Relaxed point defects in GeHfO4 (I41/a)

Each is one defect in a periodic cell, named by the atoms that it adds and removes. Nearby atoms may have rearranged, and its site needn't be the most stable one. Unless it was free, the lattice is the bulk crystal's, which may come from another functional.

One interstitial Au atom (AuGe16Hf16O64, charge +3), relaxed in r2SCAN:
97
Lattice="-9.7085 0 0 0 -9.7085 0 -4.8542 -4.8542 10.5203" pbc="T T T"
O -3.554 -7.678 0.428
O -8.524 -7.515 0.405
O -1.18 -4.625 0.401
O -6.151 -4.46 0.43
O -1.381 -9.374 0.461
O -8.328 -2.764 0.462
O -6.426 -9.113 0.575
O -3.285 -3.029 0.575
Au -4.86 -1.213 0.733
Ge -9.783 -8.44 1.251
Ge -4.968 -8.278 1.286
Hf -2.408 -6.109 1.344
Hf -7.306 -6.023 1.347
Ge -4.747 -3.849 1.297
Ge -9.64 -3.69 1.253
Hf -2.189 -1.33 1.401
Hf -7.531 -1.095 1.409
O -4.028 -9.746 2.101
O -5.695 -2.386 2.105
O -8.971 -9.719 2.228
O -10.595 -7.199 2.217
O -8.829 -4.935 2.218
O -10.458 -2.414 2.225
O -5.743 -7.075 2.273
O -3.975 -5.065 2.27
O -1.615 -9.867 3.11
O -6.437 -9.806 3.109
O -3.318 -7.264 3.067
O -8.136 -7.179 3.073
O -1.581 -4.954 3.072
O -6.397 -4.871 3.069
O -8.109 -2.272 3.111
O -3.286 -2.331 3.104
Hf -9.715 -10.921 4.011
Hf -4.858 -10.92 4.043
Ge -7.284 -8.47 3.964
Ge -2.41 -8.503 3.968
Hf -9.713 -6.067 3.96
Hf -4.857 -6.068 4.002
Ge -2.434 -3.662 3.963
Ge -7.306 -3.632 3.97
O -8.562 -9.371 4.835
O -3.739 -9.359 4.814
O -10.819 -7.654 4.826
O -8.604 -4.484 4.829
O -10.863 -2.766 4.835
O -5.98 -2.773 4.816
O -5.996 -7.631 4.869
O -3.724 -4.501 4.865
O -8.596 -11.779 5.696
O -3.761 -11.756 5.741
O -10.83 -10.068 5.696
O -5.952 -10.088 5.742
O -8.572 -6.968 5.673
O -3.716 -6.942 5.711
O -10.852 -5.171 5.674
O -5.997 -5.193 5.712
Hf -9.641 -8.568 6.541
Ge -7.246 -6.146 6.53
Ge -12.173 -5.998 6.535
Hf -9.78 -3.573 6.541
Ge -7.262 -10.97 6.568
Ge -12.159 -10.879 6.573
Hf -4.839 -8.508 6.602
Hf -4.871 -3.631 6.602
O -6.505 -12.332 7.431
O -12.913 -9.513 7.431
O -11.087 -7.148 7.441
O -8.331 -4.996 7.442
O -11.311 -12.144 7.475
O -8.107 -9.705 7.472
O -6.362 -7.37 7.486
O -13.053 -4.766 7.484
O -8.87 -12.259 8.314
O -4.049 -12.192 8.342
O -5.657 -9.653 8.343
O -10.547 -9.593 8.315
O -8.768 -7.554 8.278
O -3.92 -7.346 8.338
O -5.784 -4.789 8.34
O -10.647 -4.59 8.283
Ge -9.703 -6.07 8.496
Hf -12.192 -13.279 9.207
Hf -7.317 -13.348 9.196
Ge -9.706 -10.925 9.156
Hf -7.225 -8.571 9.205
Hf -12.097 -8.498 9.198
Ge -4.854 -6.07 9.163
Ge -4.853 -10.923 9.316
O -10.836 -6.854 9.826
O -8.57 -5.294 9.833
O -10.968 -11.763 10.12
O -6.2 -11.829 10.082
O -8.436 -10.092 10.112
O -13.208 -10.023 10.079
O -6.08 -6.971 10.126
O -13.336 -5.17 10.126

One interstitial Au atom (AuGe16Hf16O64, charge +1), loosely relaxed in r2SCAN:
97
Lattice="-9.7085 0 0 0 -9.7085 0 -4.8542 -4.8542 10.5203" pbc="T T T"
O -1.342 -9.407 0.447
O -6.159 -9.344 0.458
O -8.28 -7.689 0.538
O -3.455 -7.7 0.52
O -1.213 -4.485 0.507
O -3.575 -2.782 0.511
O -8.413 -2.748 0.467
O -6.151 -4.359 0.628
Ge -9.719 -8.485 1.199
Ge -4.836 -8.508 1.323
Hf -7.286 -6.059 1.344
Hf -2.225 -6.13 1.347
Hf -2.45 -1.194 1.307
Hf -7.336 -1.149 1.335
Ge -9.674 -3.596 1.4
Ge -4.748 -3.456 1.705
O -5.653 -7.133 2.131
O -8.916 -9.781 2.185
O -4.046 -9.825 2.233
O -8.809 -4.933 2.224
O -10.62 -2.317 2.212
O -10.498 -7.265 2.271
O -3.903 -4.949 2.264
O -5.807 -2.201 2.292
O -3.448 -2.475 3.048
O -1.648 -9.853 3.097
O -6.482 -9.751 3.101
O -3.255 -7.199 3.11
O -8.051 -7.095 3.127
O -1.512 -4.96 3.092
O -6.34 -4.868 3.113
O -8.202 -2.355 3.063
Hf -9.734 -10.888 3.931
Ge -2.435 -3.69 3.947
Hf -4.937 -10.865 3.997
Ge -7.304 -8.455 3.99
Ge -2.401 -8.495 3.964
Hf -9.676 -6.085 3.966
Hf -4.832 -6.087 3.973
Ge -7.298 -3.616 3.951
O -8.618 -9.31 4.818
O -5.932 -7.664 4.82
O -10.821 -7.625 4.841
O -8.589 -4.488 4.822
O -10.882 -2.763 4.79
O -3.652 -9.407 4.892
O -3.725 -4.524 4.857
O -6.028 -2.761 4.869
O -8.607 -11.763 5.688
O -3.796 -11.792 5.677
O -10.81 -10.03 5.665
O -5.995 -10.05 5.731
O -8.563 -6.901 5.718
O -3.74 -6.934 5.719
O -10.852 -5.206 5.684
O -5.962 -5.231 5.742
Ge -12.249 -10.778 6.384
Hf -9.685 -3.694 6.497
Ge -7.315 -10.913 6.586
Hf -4.876 -8.47 6.607
Hf -9.723 -8.435 6.578
Ge -7.27 -6.06 6.625
Ge -12.164 -6.036 6.567
Hf -4.893 -3.631 6.605
O -11.279 -12.065 7.334
O -13.048 -9.598 7.445
O -8.178 -9.601 7.427
O -13.013 -4.737 7.447
O -6.447 -12.174 7.515
O -6.444 -7.393 7.476
O -11.308 -7.31 7.456
O -8.147 -4.761 7.451
O -8.938 -12.332 8.229
O -10.7 -9.512 8.21
O -3.975 -12.239 8.328
O -10.6 -4.733 8.308
O -5.643 -9.599 8.358
O -8.874 -7.383 8.362
O -4.033 -7.317 8.356
O -5.758 -4.731 8.353
Ge -10.236 -11.19 8.583
Hf -12.225 -13.447 9.233
Hf -7.31 -13.244 9.246
Ge -4.774 -10.908 9.216
Hf -7.246 -8.561 9.205
Hf -12.189 -8.385 9.223
Ge -4.954 -6.055 9.23
Ge -9.726 -6.043 9.191
O -7.573 -10.574 9.763
O -11.198 -11.824 9.945
O -13.184 -10.045 10.09
O -6.215 -6.946 10.089
O -11.073 -6.845 10.065
O -13.371 -5.188 10.125
O -8.432 -5.182 10.071
O -5.791 -11.99 10.256
Au -9.32 -10.092 10.398

One interstitial Au atom (AuGe16Hf16O64, charge -1), loosely relaxed in r2SCAN:
97
Lattice="-9.7085 0 0 0 -9.7085 0 -4.8542 -4.8542 10.5203" pbc="T T T"
O -6.175 -9.345 0.445
O -1.248 -9.335 0.402
O -8.361 -7.687 0.409
O -3.534 -7.709 0.447
O -8.414 -2.76 0.433
O -6.322 -4.51 0.485
O -1.229 -4.518 0.482
Ge -9.656 -8.514 1.298
Ge -4.909 -8.449 1.318
Hf -7.36 -6.152 1.271
Hf -2.389 -6.188 1.307
Ge -9.654 -3.619 1.343
Hf -7.286 -1.175 1.307
Au -3.073 -3.424 1.409
Hf -2.403 -0.941 1.434
Ge -5.293 -3.891 1.774
O -4.209 -5.432 2.075
O -8.861 -9.841 2.157
O -4.058 -9.723 2.222
O -10.505 -7.214 2.156
O -5.823 -7.237 2.22
O -8.828 -4.947 2.205
O -10.521 -2.27 2.179
O -5.774 -2.224 2.258
O -1.478 -9.661 3.047
O -8.144 -7.196 3.017
O -6.49 -9.751 3.1
O -3.259 -7.292 3.096
O -6.343 -4.762 3.081
O -8.179 -2.369 3.083
O -1.603 -5.13 3.168
O -3.121 -1.823 3.48
Ge -2.47 -3.566 3.758
Hf -9.703 -6.081 3.924
Hf -9.733 -10.968 3.952
Hf -4.906 -10.839 4.011
Ge -2.409 -8.513 4.038
Ge -7.31 -8.438 4.01
Hf -4.787 -6.138 3.99
Ge -7.332 -3.575 4.076
O -3.779 -4.425 4.707
O -8.629 -9.395 4.778
O -10.782 -7.664 4.839
O -5.887 -7.687 4.798
O -8.585 -4.552 4.826
O -10.803 -2.896 4.774
O -3.712 -9.328 4.919
O -5.999 -2.746 4.886
O -8.404 -7.056 5.493
O -8.546 -11.833 5.682
O -10.855 -10.123 5.693
O -6.004 -10.025 5.723
O -3.672 -6.897 5.71
O -6.009 -5.248 5.692
O -3.848 -11.753 5.842
O -10.713 -5.322 5.778
Hf -9.696 -8.502 6.508
Ge -12.16 -10.965 6.588
Ge -7.26 -10.958 6.573
Hf -4.802 -8.508 6.603
Ge -12.067 -6.099 6.626
Ge -7.346 -6.109 6.604
Hf -9.723 -3.684 6.588
Hf -4.851 -3.691 6.575
O -11.268 -12.257 7.44
O -8.137 -9.616 7.374
O -11.287 -7.474 7.441
O -6.358 -7.392 7.392
O -12.935 -4.766 7.414
O -8.061 -4.657 7.375
O -6.383 -12.213 7.479
O -12.946 -9.642 7.493
O -8.734 -7.089 7.878
O -8.849 -12.236 8.312
O -5.68 -9.658 8.301
O -3.985 -7.38 8.337
O -5.701 -4.796 8.316
O -3.968 -12.301 8.362
O -10.484 -9.59 8.373
O -10.487 -4.835 8.376
Hf -7.308 -8.459 9.012
Hf -12.07 -13.411 9.181
Hf -7.286 -13.372 9.175
Ge -4.85 -10.975 9.163
Ge -9.645 -10.917 9.225
Hf -12.127 -8.511 9.224
Ge -4.869 -6.096 9.226
Ge -9.626 -6.245 9.267
O -8.209 -10.207 9.995
O -6.207 -6.94 10.045
O -11.173 -6.847 10.004
O -10.964 -11.786 10.079
O -6.115 -11.839 10.078
O -13.289 -10.108 10.074
O -8.867 -7.776 10.061
O -13.289 -5.189 10.059
O -8.364 -5.234 10.099

One interstitial Au atom (AuGe16Hf16O64, charge -3), loosely relaxed in r2SCAN:
97
Lattice="-9.7085 0 0 0 -9.7085 0 -4.8542 -4.8542 10.5203" pbc="T T T"
O -6.208 -9.397 0.442
O -1.249 -9.326 0.416
O -3.616 -7.699 0.413
O -8.366 -7.611 0.445
O -6.157 -4.456 0.441
O -8.438 -2.84 0.438
Ge -9.654 -8.485 1.306
Ge -4.923 -8.529 1.315
Hf -2.462 -6.296 1.314
Hf -7.271 -6.023 1.318
Ge -9.805 -3.636 1.343
Hf -7.324 -1.267 1.317
Hf -2.404 -1.04 1.301
Ge -4.819 -3.637 1.355
Au -2.459 -3.67 1.689
O -10.314 -1.799 2.049
O -4.216 -5.553 2.058
O -4.042 -9.827 2.154
O -5.886 -7.372 2.247
O -10.522 -7.195 2.165
O -8.853 -4.974 2.193
O -5.748 -2.28 2.184
O -8.686 -9.623 2.257
O -6.423 -9.849 3.08
O -1.527 -9.646 3.054
O -3.321 -7.406 3.061
O -8.141 -7.13 3.086
O -6.407 -4.939 3.073
O -8.144 -2.342 3.094
O -1.748 -5.307 3.438
O -3.12 -2.004 3.42
Ge -7.291 -8.498 3.836
Hf -9.721 -10.876 3.911
Hf -4.829 -6.146 3.902
Ge -7.28 -3.65 3.941
Hf -4.89 -10.932 3.96
Hf -9.685 -6.068 3.966
Ge -2.42 -8.525 4.071
Ge -2.428 -3.651 4.05
O -8.586 -9.327 4.797
O -5.988 -7.678 4.796
O -8.57 -4.497 4.83
O -3.832 -4.451 4.798
O -10.731 -2.853 4.795
O -5.984 -2.804 4.822
O -3.767 -9.37 4.869
O -10.801 -7.648 4.867
O -8.596 -11.76 5.712
O -10.892 -10.085 5.68
O -5.993 -10.087 5.651
O -8.583 -6.923 5.657
O -3.688 -6.923 5.682
O -5.972 -5.243 5.701
O -3.777 -11.794 5.828
O -10.784 -5.219 5.834
Hf -9.71 -8.482 6.542
Hf -4.868 -8.526 6.538
Ge -7.298 -6.077 6.542
Ge -12.163 -10.923 6.63
Ge -7.267 -10.926 6.557
Ge -12.118 -6.085 6.622
Hf -4.873 -3.656 6.603
Hf -9.691 -3.644 6.609
O -6.457 -12.272 7.396
O -12.978 -9.573 7.437
O -8.146 -9.609 7.389
O -11.317 -7.441 7.433
O -6.44 -7.4 7.387
O -8.114 -4.746 7.4
O -11.29 -12.24 7.465
O -12.984 -4.768 7.464
O -5.741 -9.708 8.124
O -8.856 -7.319 8.137
O -8.852 -12.209 8.316
O -10.545 -9.632 8.329
O -4.042 -7.385 8.33
O -5.716 -4.8 8.311
O -4.048 -12.215 8.411
O -10.521 -4.788 8.415
Hf -7.283 -13.36 9.143
Hf -7.295 -8.502 9.063
Hf -12.138 -13.356 9.222
Ge -9.696 -10.918 9.227
Hf -12.146 -8.503 9.219
Ge -4.878 -6.09 9.226
Ge -4.911 -10.831 9.311
Ge -9.664 -6.173 9.316
O -6.204 -11.894 10.031
O -13.078 -10.158 9.989
O -8.325 -10.08 10.007
O -11.207 -6.854 9.989
O -6.247 -6.927 10.007
O -8.358 -5.117 10.024
O -10.95 -11.817 10.111
O -13.334 -5.187 10.109
O -5.78 -9.613 10.503
O -8.786 -7.372 10.515

One interstitial Au atom (AuGe16Hf16O64, charge -2, atomic moments summing to 0.9 μB), loosely relaxed in r2SCAN:
97
Lattice="-9.7085 0 0 0 -9.7085 0 -4.8542 -4.8542 10.5203" pbc="T T T"
O -0.923 -4.742 0.044
O -3.939 -2.546 0.062
O -6.196 -9.393 0.448
O -1.253 -9.336 0.414
O -3.615 -7.678 0.414
O -8.377 -7.619 0.449
O -6.172 -4.47 0.423
O -8.403 -2.832 0.424
Ge -9.66 -8.5 1.312
Ge -4.915 -8.514 1.318
Hf -2.448 -6.266 1.301
Hf -7.291 -6.035 1.316
Ge -4.833 -3.691 1.324
Ge -9.753 -3.606 1.318
Hf -7.287 -1.264 1.317
Hf -2.419 -1.051 1.298
Au -2.434 -3.663 1.707
O -4.262 -5.417 2.055
O -10.298 -1.89 2.053
O -4.037 -9.814 2.156
O -8.696 -9.656 2.25
O -5.874 -7.346 2.245
O -10.533 -7.199 2.157
O -8.88 -4.947 2.197
O -5.7 -2.342 2.195
O -1.521 -9.668 3.034
O -3.339 -7.351 3.034
O -6.412 -9.857 3.073
O -8.154 -7.139 3.078
O -6.445 -4.951 3.085
O -8.118 -2.338 3.095
O -1.745 -5.299 3.413
O -3.123 -2.009 3.398
Ge -7.29 -8.504 3.828
Hf -9.703 -10.888 3.924
Hf -4.865 -6.124 3.922
Hf -4.875 -10.934 3.97
Ge -2.429 -8.51 4.014
Hf -9.698 -6.072 3.972
Ge -7.283 -3.649 3.964
Ge -2.432 -3.65 4.047
O -3.76 -9.353 4.844
O -8.579 -9.332 4.792
O -10.813 -7.657 4.846
O -5.997 -7.676 4.791
O -8.582 -4.499 4.839
O -3.836 -4.449 4.796
O -10.735 -2.853 4.795
O -5.981 -2.803 4.838
O -8.593 -11.763 5.706
O -10.873 -10.091 5.678
O -5.979 -10.088 5.665
O -8.6 -6.922 5.671
O -3.705 -6.916 5.68
O -5.979 -5.245 5.7
O -3.759 -11.797 5.812
O -10.806 -5.213 5.817
Hf -9.712 -8.492 6.54
Hf -4.865 -8.52 6.536
Ge -7.305 -6.081 6.548
Ge -12.151 -10.922 6.623
Ge -7.266 -10.927 6.558
Ge -12.129 -6.087 6.617
Hf -4.875 -3.651 6.607
Hf -9.694 -3.648 6.61
O -6.457 -12.266 7.409
O -12.98 -9.576 7.428
O -8.142 -9.61 7.39
O -11.311 -7.436 7.427
O -6.438 -7.401 7.388
O -8.115 -4.749 7.41
O -11.291 -12.242 7.466
O -12.988 -4.769 7.466
O -5.735 -9.693 8.162
O -8.852 -7.33 8.176
O -8.853 -12.215 8.317
O -10.548 -9.637 8.322
O -4.036 -7.381 8.325
O -5.717 -4.794 8.314
O -4.047 -12.22 8.405
O -10.522 -4.787 8.41
Hf -7.286 -13.36 9.149
Hf -7.288 -8.505 9.068
Hf -12.138 -13.358 9.222
Ge -9.7 -10.925 9.222
Hf -12.142 -8.505 9.198
Ge -4.874 -6.083 9.222
Ge -4.902 -10.846 9.306
Ge -9.672 -6.162 9.312
O -6.209 -11.873 10.04
O -13.092 -10.151 9.994
O -8.337 -10.074 10.012
O -11.192 -6.86 9.994
O -6.236 -6.934 10.012
O -8.358 -5.14 10.036
O -10.959 -11.816 10.113
O -13.324 -5.193 10.114

One interstitial Au atom (AuGe16Hf16O64, atomic moments summing to 0.9 μB), loosely relaxed in r2SCAN:
97
Lattice="-9.7085 0 0 0 -9.7085 0 -4.8542 -4.8542 10.5203" pbc="T T T"
Au -4.841 -4.869 0.014
O -1.276 -9.344 0.428
O -8.507 -2.698 0.423
O -6.147 -9.37 0.464
O -8.393 -7.698 0.465
O -3.489 -7.666 0.468
O -1.203 -4.469 0.516
O -6.656 -4.354 0.526
O -3.347 -2.687 0.544
Ge -9.685 -8.525 1.319
Ge -4.821 -8.507 1.313
Hf -7.32 -6.107 1.291
Hf -2.288 -6.097 1.326
Hf -7.275 -1.236 1.313
Hf -2.345 -1.118 1.311
Ge -9.66 -3.62 1.409
Ge -4.457 -3.381 1.799
O -5.647 -7.143 2.129
O -8.86 -9.84 2.196
O -3.993 -9.819 2.213
O -10.494 -7.221 2.221
O -8.782 -4.947 2.235
O -10.577 -2.312 2.235
O -5.708 -2.209 2.279
O -3.728 -4.94 2.455
O -6.447 -9.765 3.094
O -1.572 -9.804 3.081
O -8.082 -7.18 3.091
O -3.239 -7.23 3.088
O -11.127 -4.949 3.11
O -6.318 -4.937 3.087
O -3.362 -2.451 3.113
O -8.141 -2.383 3.058
Hf -9.708 -10.934 3.947
Ge -7.241 -3.666 3.917
Hf -4.916 -10.861 4.008
Ge -7.296 -8.496 3.989
Ge -2.406 -8.512 3.981
Hf -9.646 -6.1 3.958
Hf -4.805 -6.096 3.957
Ge -2.388 -3.742 3.986
O -3.72 -9.363 4.845
O -8.629 -9.333 4.815
O -10.821 -7.625 4.831
O -5.962 -7.648 4.817
O -8.534 -4.509 4.83
O -10.84 -2.794 4.822
O -5.971 -2.795 4.833
O -3.681 -4.531 4.925
O -10.87 -10.037 5.62
O -8.598 -11.769 5.694
O -3.752 -11.769 5.708
O -6.036 -10.05 5.701
O -8.575 -6.926 5.711
O -3.736 -6.943 5.702
O -10.824 -5.214 5.696
O -5.937 -5.233 5.718
Ge -12.19 -10.828 6.511
Hf -9.657 -3.698 6.52
Ge -7.328 -10.901 6.612
Hf -9.755 -8.464 6.579
Hf -4.907 -8.469 6.578
Ge -7.264 -6.064 6.562
Ge -12.155 -6.048 6.55
Hf -4.86 -3.631 6.585
O -11.212 -12.097 7.412
O -13.122 -9.619 7.424
O -8.235 -9.622 7.446
O -6.468 -7.383 7.446
O -11.317 -7.324 7.448
O -8.123 -4.79 7.438
O -6.427 -12.182 7.472
O -12.994 -4.762 7.455
O -10.802 -9.591 8.107
O -8.86 -12.342 8.246
O -3.994 -12.259 8.3
O -5.768 -9.613 8.301
O -4.061 -7.345 8.312
O -10.571 -4.734 8.321
O -5.715 -4.732 8.332
O -8.901 -7.405 8.395
Ge -10.118 -11.179 8.722
Ge -4.896 -10.943 9.127
Hf -12.221 -13.444 9.22
Hf -7.293 -13.319 9.22
Hf -12.263 -8.467 9.208
Hf -7.24 -8.458 9.242
Ge -9.741 -6.052 9.216
Ge -4.879 -6.043 9.208
O -11.223 -11.87 9.979
O -7.885 -10.223 10
O -13.354 -10.094 10.021
O -6.045 -11.87 10.114
O -11.07 -6.894 10.063
O -6.165 -6.869 10.071
O -13.295 -5.217 10.104
O -8.419 -5.186 10.069

One interstitial Au atom (AuGe16Hf16O64, charge +2, atomic moments summing to 0.9 μB), loosely relaxed in r2SCAN:
97
Lattice="-9.7085 0 0 0 -9.7085 0 -4.8542 -4.8542 10.5203" pbc="T T T"
O -1.374 -9.375 0.468
O -6.174 -9.345 0.464
O -8.315 -7.683 0.525
O -3.512 -7.643 0.481
O -1.206 -4.478 0.493
O -3.59 -2.79 0.508
O -8.422 -2.747 0.467
O -6.195 -4.326 0.651
Ge -9.728 -8.494 1.221
Ge -4.845 -8.502 1.318
Hf -2.231 -6.129 1.325
Hf -2.451 -1.194 1.315
Hf -7.34 -1.146 1.341
Hf -7.305 -6.067 1.358
Ge -9.68 -3.593 1.407
Ge -4.746 -3.438 1.745
O -5.679 -7.145 2.144
O -3.941 -5.018 2.108
O -8.919 -9.783 2.195
O -4.036 -9.809 2.238
O -8.817 -4.931 2.232
O -10.628 -2.322 2.221
O -10.51 -7.262 2.271
O -5.809 -2.178 2.299
O -3.468 -2.516 3.036
O -1.646 -9.871 3.125
O -6.483 -9.748 3.105
O -3.266 -7.215 3.098
O -8.057 -7.092 3.131
O -1.544 -4.966 3.078
O -6.315 -4.844 3.105
O -8.203 -2.358 3.062
Hf -9.714 -10.885 3.943
Hf -4.946 -10.86 4
Ge -2.391 -8.488 3.957
Ge -7.297 -8.447 3.99
Hf -9.688 -6.083 3.961
Hf -4.842 -6.113 3.967
Ge -2.422 -3.69 3.965
Ge -7.297 -3.614 3.955
O -8.599 -9.311 4.823
O -5.915 -7.678 4.826
O -10.809 -7.635 4.842
O -8.59 -4.493 4.817
O -3.746 -4.534 4.804
O -10.879 -2.755 4.797
O -3.6 -9.439 4.925
O -6.029 -2.757 4.871
O -8.592 -11.772 5.685
O -3.791 -11.809 5.665
O -5.968 -10.057 5.739
O -10.751 -10.042 5.739
O -8.547 -6.9 5.713
O -3.721 -6.949 5.714
O -10.862 -5.212 5.676
O -5.96 -5.234 5.733
Ge -12.258 -10.758 6.335
Hf -9.677 -3.709 6.483
Ge -7.303 -10.914 6.584
Hf -4.852 -8.478 6.613
Hf -9.675 -8.422 6.577
Ge -12.149 -6.064 6.581
Ge -7.26 -6.057 6.626
Hf -4.896 -3.636 6.596
O -11.319 -12.094 7.307
O -8.14 -9.579 7.419
O -13.019 -4.76 7.44
O -6.446 -12.179 7.515
O -12.974 -9.587 7.469
O -6.41 -7.376 7.477
O -11.284 -7.343 7.467
O -8.145 -4.763 7.451
O -8.925 -12.321 8.215
O -3.981 -12.252 8.335
O -10.601 -4.732 8.306
O -5.614 -9.599 8.354
O -10.593 -9.533 8.36
O -8.847 -7.368 8.362
O -4.022 -7.316 8.353
O -5.762 -4.729 8.353
Ge -10.295 -11.295 8.551
Hf -12.248 -13.472 9.236
Hf -7.314 -13.262 9.245
Ge -4.773 -10.92 9.222
Hf -7.192 -8.523 9.188
Ge -4.95 -6.054 9.212
Ge -9.727 -6.041 9.193
Hf -12.213 -8.378 9.256
O -7.637 -10.486 9.771
O -11.186 -11.845 9.968
O -13.182 -10.058 10.099
O -6.204 -6.924 10.099
O -11.075 -6.843 10.063
O -13.386 -5.194 10.133
O -8.439 -5.177 10.082
O -5.849 -11.956 10.234
Au -9.404 -9.949 10.313

One interstitial Au atom (AuGe16Hf16O64, charge +4, atomic moments summing to 0.9 μB), relaxed in r2SCAN:
97
Lattice="-9.7085 0 0 0 -9.7085 0 -4.8542 -4.8542 10.5203" pbc="T T T"
O -3.54 -7.665 0.419
O -8.433 -7.614 0.435
O -6.173 -4.473 0.42
O -1.279 -4.526 0.435
O -1.4 -9.396 0.469
O -8.314 -2.743 0.469
O -6.172 -9.169 0.619
O -3.543 -2.97 0.62
Au -4.856 -1.215 0.672
Ge -9.805 -8.433 1.223
Ge -9.618 -3.704 1.225
Hf -7.327 -6.069 1.297
Hf -2.387 -6.07 1.298
Hf -2.169 -1.369 1.428
Hf -7.545 -1.06 1.427
Ge -4.757 -8.26 1.548
Ge -4.96 -3.877 1.553
O -3.962 -9.863 2.1
O -5.751 -2.272 2.1
O -8.984 -9.696 2.234
O -10.602 -7.196 2.206
O -8.819 -4.942 2.205
O -10.439 -2.442 2.235
O -5.759 -7.025 2.265
O -3.952 -5.111 2.266
O -3.429 -7.439 2.991
O -6.279 -4.695 2.99
O -1.617 -9.905 3.115
O -6.4 -9.745 3.116
O -8.112 -7.142 3.082
O -1.599 -4.995 3.083
O -3.312 -2.39 3.116
O -8.096 -2.232 3.114
Hf -9.71 -6.068 3.945
Hf -9.71 -10.922 4.014
Ge -7.294 -8.452 3.979
Ge -2.403 -8.549 3.984
Hf -4.854 -6.069 4.027
Ge -2.417 -3.684 3.979
Ge -7.308 -3.587 3.984
Hf -4.856 -10.921 4.072
O -8.572 -9.366 4.827
O -3.735 -9.377 4.84
O -10.839 -7.645 4.801
O -8.58 -4.493 4.8
O -10.848 -2.77 4.828
O -5.976 -2.758 4.84
O -5.994 -7.619 4.877
O -3.717 -4.518 4.877
O -8.569 -11.788 5.686
O -3.762 -11.766 5.749
O -10.849 -10.06 5.688
O -5.951 -10.078 5.749
O -8.58 -6.971 5.663
O -3.701 -6.949 5.679
O -10.84 -5.166 5.663
O -6.012 -5.187 5.677
Hf -9.647 -8.574 6.535
Ge -7.251 -6.147 6.513
Ge -12.169 -5.99 6.514
Hf -9.773 -3.564 6.535
Ge -7.258 -10.964 6.577
Ge -12.162 -10.883 6.579
Hf -4.844 -8.498 6.608
Hf -4.868 -3.639 6.608
O -11.309 -12.16 7.45
O -8.112 -9.687 7.449
O -11.099 -7.153 7.421
O -8.32 -4.984 7.421
O -6.483 -12.306 7.46
O -12.937 -9.54 7.46
O -6.365 -7.357 7.481
O -13.055 -4.78 7.479
O -8.873 -12.251 8.315
O -4.019 -12.204 8.335
O -10.547 -9.596 8.316
O -5.693 -9.642 8.335
O -8.778 -7.551 8.253
O -3.934 -7.355 8.346
O -5.777 -4.783 8.347
O -10.642 -4.587 8.253
Ge -9.71 -6.069 8.443
Hf -12.161 -13.281 9.19
Hf -7.322 -13.342 9.2
Ge -9.71 -10.924 9.179
Ge -4.856 -10.923 9.236
Hf -7.26 -8.566 9.191
Hf -12.098 -8.505 9.201
Ge -4.857 -6.07 9.176
O -10.851 -6.826 9.781
O -8.569 -5.313 9.781
O -6.117 -11.848 10.109
O -11.047 -11.728 10.067
O -8.371 -10.121 10.066
O -13.301 -10 10.108
O -6.116 -6.965 10.128
O -13.306 -5.174 10.127
